Relaxed surfaces of Mn6SnPb (P-6m2)

Miller indices refer to the conventional cell with roughly a = 5.8 Å, c = 4.7 Å. A slab's termination, or an adsorbate's site, needn't be the most stable one. Unless it was free, the lattice is the bulk crystal's, which may come from another functional.

A (10-10) slab (18 Mn, 3 Pb and 3 Sn atoms, net moment 24.8 μB), relaxed in r2SCAN with the first 8 atoms held:
24
Lattice="4.6339 0 0 0 5.8846 0 0 0 28.0648" pbc="T T F"
Pb 2.317 2.998 12.323
Mn 2.317 0.096 12.358
Mn 0 1.362 13.274
Mn 0 4.503 13.252
Mn 2.317 1.53 14.826
Mn 2.317 4.609 14.806
Mn 0 0.022 15.668
Sn 0 2.999 15.742
Pb 2.317 5.871 6.971
Mn 2.317 2.964 7.447
Mn 0 1.373 8.13
Mn 0 4.303 8.159
Mn 2.317 1.564 9.653
Mn 2.317 4.531 9.736
Mn 0 2.922 10.5
Sn 0 0.016 10.671
Pb 2.317 0.085 17.423
Mn 2.317 3.07 17.504
Mn 0 1.54 18.307
Mn 0 4.349 18.41
Mn 2.317 1.7 19.986
Mn 2.317 4.581 19.997
Mn 0 3.028 20.675
Sn 0 0.104 20.865

A (0001) slab (18 Mn, 3 Pb and 3 Sn atoms, net moment 24.7 μB), relaxed in r2SCAN with the first 8 atoms held:
24
Lattice="5.8846 0 0 -2.9133 5.1129 0 0 0 26.0049" pbc="T T F"
Mn 1.44 0.779 11.844
Mn 4.581 0.758 11.844
Sn 0.03 3.402 11.844
Mn 3.007 3.476 11.844
Mn -0.038 1.673 14.161
Pb 2.945 1.708 14.161
Mn -1.58 4.338 14.161
Mn 1.499 4.318 14.161
Sn 1.204 2.72 6.835
Mn 2.687 0.088 7.197
Mn 4.225 2.734 7.197
Mn 5.652 0.135 7.284
Mn -0.01 1.702 9.46
Mn -1.538 4.314 9.502
Mn 1.488 4.279 9.46
Pb 2.953 1.704 9.601
Sn 0.024 3.406 16.399
Mn 4.513 0.797 16.512
Mn 1.46 0.825 16.554
Mn 2.977 3.436 16.554
Mn -1.258 2.399 18.74
Mn -2.687 4.981 18.713
Mn 0.264 5.018 18.74
Pb 1.736 2.411 19.342

A (11-20) slab (24 Mn, 4 Pb and 4 Sn atoms, net moment 34.2 μB), relaxed in r2SCAN:
32
Lattice="4.6339 0 0 0 10.1757 0 0 0 26.1449" pbc="T T F"
Mn 0 4.231 7.44
Mn 2.317 5.868 7.456
Pb 2.317 8.527 8.377
Sn 0 1.737 8.641
Mn 2.317 3.528 8.703
Mn 0 6.58 8.748
Mn 2.317 0.85 10.047
Mn 0 9.296 10.032
Mn 0 4.238 10.212
Mn 2.317 6.046 10.208
Mn 2.317 8.636 11.446
Mn 0 1.512 11.521
Pb 2.317 3.406 11.671
Sn 0 6.771 11.669
Mn 2.317 0.848 12.949
Mn 0 9.331 12.886
Mn 2.317 5.936 13.196
Mn 0 4.243 13.259
Sn 0 1.683 14.476
Pb 2.317 8.494 14.474
Mn 0 6.6 14.623
Mn 2.317 3.549 14.699
Mn 2.317 0.958 15.936
Mn 0 9.326 15.933
Mn 0 4.208 16.112
Mn 2.317 5.938 16.098
Mn 0 1.492 17.397
Mn 2.317 8.616 17.442
Sn 0 6.825 17.503
Pb 2.317 3.439 17.768
Mn 2.317 0.781 18.689
Mn 0 9.319 18.704

A (21-30) slab (36 Mn, 6 Pb and 6 Sn atoms, net moment 50.8 μB), relaxed in r2SCAN with the first 22 atoms held:
48
Lattice="4.6339 0 0 0 15.5473 0 0 0 27.1976" pbc="T T F"
Mn 2.317 7.268 11.08
Mn 0 5.579 11.438
Sn 0 13.329 11.36
Mn 2.317 2.253 11.948
Pb 2.317 10.02 12.001
Mn 0 0.553 12.247
Mn 0 8.162 12.361
Mn 2.317 5.168 12.941
Mn 2.317 12.825 13.016
Sn 0 3.339 13.295
Mn 0 11.136 13.373
Pb 2.317 0.03 13.936
Mn 2.317 7.811 13.883
Mn 0 6.11 14.182
Mn 0 13.719 14.296
Mn 2.317 10.725 14.876
Mn 2.317 2.835 14.951
Sn 0 8.897 15.23
Mn 0 1.146 15.309
Mn 2.317 13.368 15.818
Pb 2.317 5.587 15.872
Mn 0 11.667 16.117
Mn 2.317 11.696 7.429
Mn 0 10.065 7.758
Pb 2.317 14.543 7.909
Mn 0 12.65 8.542
Mn 2.317 9.602 9.106
Mn 2.317 1.628 9.288
Sn 0 7.835 9.465
Mn 0 15.47 9.482
Pb 2.317 4.486 9.868
Mn 2.317 12.363 10.094
Mn 0 2.629 10.451
Mn 0 10.602 10.457
Mn 2.317 15.123 10.943
Mn 0 3.733 16.247
Mn 2.317 8.421 16.743
Mn 2.317 0.695 16.854
Mn 0 6.644 17.121
Sn 0 14.477 17.156
Mn 2.317 3.389 17.785
Mn 0 1.723 17.988
Pb 2.317 11.218 17.953
Mn 0 9.23 18.088
Mn 2.317 6.197 18.756
Sn 0 4.413 19.096
Mn 2.317 8.78 19.467
Mn 0 7.156 19.828
